Relaxed structures: P4/nmm BiOI(001) on P63/mmc WSe2(0001)

3 cells of BiOI(001) on 5 of WSe2(0001), with [110] along [1-100]; the film is strained by +1.1% and −2.7% in the plane and +2.0% along its normal. The learned potential PET-MAD placed the film on the substrate, for up to three pairs of terminations. DFT then relaxed up to 6 Å on each side of the interface, with the rest of the substrate held and the rest of the film rigid, and the same atoms of each slab alone.

The interface (12 Bi, 12 I, 12 O, 40 Se and 20 W atoms), relaxed in r2SCAN+rVV10:
96
Lattice="0 5.7146 0 -8.2483 -2.8573 0 0 0 56" pbc="T T F"
Se -6.592 -1.912 6.856
Se -8.242 0.946 6.856
Se -4.942 0.946 6.856
Se -1.643 0.946 6.856
Se -3.293 3.803 6.856
W -8.245 -0.959 8.52
W -4.945 -0.959 8.52
W -6.595 1.898 8.52
W -3.296 1.898 8.52
W -1.646 4.755 8.52
Se -6.595 -1.912 10.18
Se -8.245 0.945 10.18
Se -4.945 0.945 10.18
Se -1.646 0.945 10.18
Se -3.296 3.802 10.18
Se -4.949 -0.952 13.496
Se -6.599 1.905 13.496
Se -3.299 1.905 13.496
Se 0 1.905 13.496
Se -1.65 4.762 13.496
W -6.599 -1.905 15.162
W -4.949 0.952 15.162
W -1.65 0.952 15.162
W -3.299 3.81 15.162
W 0 3.81 15.162
Se -4.949 -0.952 16.829
Se -6.599 1.905 16.829
Se -3.299 1.905 16.829
Se 0 1.905 16.829
Se -1.65 4.762 16.829
Se -6.599 -1.905 20.038
Se -4.949 0.952 20.038
Se -1.65 0.952 20.038
Se -3.299 3.81 20.038
Se 0 3.81 20.038
W -4.949 -0.952 21.704
W -6.599 1.905 21.704
W -3.299 1.905 21.704
W 0 1.905 21.704
W -1.65 4.762 21.704
Se -6.599 -1.905 23.37
Se -4.949 0.952 23.37
Se -1.65 0.952 23.37
Se -3.299 3.81 23.37
Se 0 3.81 23.37
Se -4.979 -0.935 26.654
Se -6.631 1.923 26.654
Se -3.33 1.919 26.657
Se -0.034 1.921 26.655
Se -1.683 4.776 26.657
W -6.631 -1.884 28.318
W -4.981 0.97 28.32
W -1.681 0.966 28.324
W -3.333 3.823 28.323
W -0.032 3.826 28.321
Se -4.983 -0.933 29.986
Se -6.63 1.93 29.983
Se -3.331 1.914 29.989
Se -0.032 1.921 29.988
Se -1.683 4.77 29.988
I -6.795 0.482 33.52
I -1.296 0.509 33.521
I -4.044 3.358 33.521
Bi -4.046 0.496 35.383
Bi -6.796 3.357 35.383
Bi -1.297 3.353 35.382
O -8.171 -0.933 36.613
O -5.422 -0.934 36.614
O -8.17 1.925 36.614
O -5.421 1.924 36.613
O -2.67 1.926 36.613
O -2.672 4.784 36.614
Bi -6.795 0.5 37.839
Bi -1.296 0.5 37.839
Bi -4.045 3.357 37.839
I -4.048 0.49 39.705
I -6.797 3.347 39.705
I -1.298 3.347 39.705
I -6.795 0.496 42.929
I -1.296 0.496 42.929
I -4.045 3.353 42.929
Bi -4.051 0.497 44.795
Bi -6.8 3.354 44.795
Bi -1.301 3.354 44.795
O -8.172 -0.935 46.028
O -5.423 -0.934 46.024
O -8.173 1.923 46.024
O -5.423 1.922 46.028
O -2.674 1.923 46.024
O -2.674 4.78 46.028
Bi -6.797 0.498 47.255
Bi -1.298 0.498 47.255
Bi -4.048 3.356 47.255
I -4.046 0.488 49.135
I -6.796 3.346 49.135
I -1.297 3.346 49.135

The strained slab of P4/nmm BiOI(001) alone (12 Bi, 12 I and 12 O atoms), relaxed in r2SCAN+rVV10:
36
Lattice="0 5.7146 0 -8.2483 -2.8573 0 0 0 28.8" pbc="T T F"
I -6.793 0.489 6.583
I -1.295 0.489 6.583
I -4.044 3.347 6.583
Bi -4.046 0.498 8.46
Bi -6.796 3.356 8.46
Bi -1.297 3.356 8.46
O -8.172 -0.936 9.693
O -5.422 -0.934 9.69
O -8.172 1.923 9.69
O -5.422 1.921 9.693
O -2.673 1.923 9.69
O -2.673 4.778 9.693
Bi -6.797 0.5 10.921
Bi -1.298 0.5 10.921
Bi -4.048 3.357 10.921
I -4.05 0.49 12.787
I -6.8 3.347 12.787
I -1.301 3.347 12.787
I -6.797 0.496 16.012
I -1.298 0.496 16.012
I -4.048 3.353 16.012
Bi -4.053 0.497 17.878
Bi -6.803 3.354 17.878
Bi -1.304 3.354 17.878
O -8.175 -0.935 19.11
O -5.426 -0.934 19.106
O -8.175 1.923 19.106
O -5.426 1.922 19.11
O -2.677 1.923 19.106
O -2.676 4.78 19.11
Bi -6.8 0.498 20.337
Bi -1.301 0.498 20.337
Bi -4.05 3.356 20.337
I -4.049 0.488 22.217
I -6.798 3.346 22.217
I -1.3 3.346 22.217
